Relaxed structures from a DFT study of an adlayer of atomic C on Mo/N-terminated β-Mo2N(001)

They can include metastable forms and reference structures, such as a clean host or a free molecule. Learned potentials proposed many of the starting structures, and made any amorphous part.

A slab (C12Mo72N36), relaxed in rev-vdW-DF2 with the first 72 atoms held:
120
Lattice="12.0037 0 0 -3.0009 9.0027 0 0 0 25" pbc="T T F"
Mo 1.511 1.5 6
Mo 7.512 1.5 6
Mo -1.49 4.501 6
Mo 4.511 4.501 6
Mo 1.51 7.502 6
Mo 7.512 7.502 6
N 0.01 0 6.094
N 6.012 0 6.094
N 3.011 3.001 6.094
N 9.013 3.001 6.094
N 0.01 6.002 6.094
N 6.012 6.002 6.094
Mo 4.511 1.5 6.188
Mo 10.513 1.5 6.188
Mo 1.511 4.501 6.188
Mo 7.512 4.501 6.188
Mo -1.49 7.502 6.188
Mo 4.511 7.502 6.188
Mo 3.011 0 7.997
Mo 9.013 0 7.997
Mo 0.01 3.001 7.997
Mo 6.012 3.001 7.997
Mo 3.011 6.002 7.997
Mo 9.013 6.002 7.997
N 1.511 1.5 8.091
N 7.512 1.5 8.091
N -1.49 4.501 8.091
N 4.511 4.501 8.091
N 1.51 7.502 8.091
N 7.512 7.502 8.091
Mo 0.01 0 8.185
Mo 6.012 0 8.185
Mo 3.011 3.001 8.185
Mo 9.013 3.001 8.185
Mo 0.01 6.002 8.185
Mo 6.012 6.002 8.185
Mo 4.511 1.5 9.993
Mo 10.513 1.5 9.993
Mo 1.511 4.501 9.993
Mo 7.512 4.501 9.993
Mo -1.49 7.502 9.993
Mo 4.511 7.502 9.993
N 3.011 0 10.088
N 9.013 0 10.088
N 0.01 3.001 10.088
N 6.012 3.001 10.088
N 3.011 6.002 10.088
N 9.013 6.002 10.088
Mo 1.511 1.5 10.182
Mo 7.512 1.5 10.182
Mo -1.49 4.501 10.182
Mo 4.511 4.501 10.182
Mo 1.51 7.502 10.182
Mo 7.512 7.502 10.182
Mo 0.01 0 11.99
Mo 6.012 0 11.99
Mo 3.011 3.001 11.99
Mo 9.013 3.001 11.99
Mo 0.01 6.002 11.99
Mo 6.012 6.002 11.99
N 4.511 1.5 12.084
N 10.513 1.5 12.084
N 1.511 4.501 12.084
N 7.512 4.501 12.084
N -1.49 7.502 12.084
N 4.511 7.502 12.084
Mo 3.011 0 12.178
Mo 9.013 0 12.178
Mo 0.01 3.001 12.178
Mo 6.012 3.001 12.178
Mo 3.011 6.002 12.178
Mo 9.013 6.002 12.178
Mo -1.449 4.494 13.875
Mo 4.554 4.493 13.877
Mo 1.479 1.531 14.101
Mo 7.48 1.531 14.097
N 3.035 2.974 14.088
N 9.038 2.974 14.089
N 0.038 5.956 14.148
N 6.04 5.956 14.148
Mo 1.506 7.446 14.147
Mo 7.508 7.446 14.147
N -2.982 8.976 14.082
N 3.02 8.976 14.082
Mo 4.41 1.465 14.218
Mo 10.412 1.464 14.218
Mo 1.647 4.504 14.2
Mo 7.649 4.503 14.201
Mo -1.405 7.554 14.253
Mo 4.597 7.554 14.254
N -1.135 4.13 15.862
N 4.868 4.127 15.864
Mo 2.852 8.838 16.087
Mo 8.854 8.837 16.087
Mo 2.985 0.084 16.221
Mo 8.987 0.083 16.221
Mo 0.332 2.75 16.219
Mo 6.337 2.747 16.22
Mo 3.131 3.02 16.245
Mo 9.134 3.021 16.247
C 1.446 4.465 16.252
C 7.448 4.463 16.253
Mo -0.268 6.08 16.288
Mo 5.735 6.082 16.287
C 4.647 1.479 16.424
C 10.649 1.479 16.423
Mo 2.741 6.018 16.421
Mo 8.742 6.017 16.422
C -1.618 7.576 16.506
C 4.383 7.576 16.505
C 4.287 4.716 17.027
C 10.288 4.714 17.03
C 1.299 7.689 17.078
C 7.3 7.688 17.077
C 2.083 1.369 17.506
C 8.087 1.368 17.507
N 1.203 6.571 17.739
N 7.205 6.57 17.739
N 1.641 2.439 17.941
N 7.646 2.439 17.943
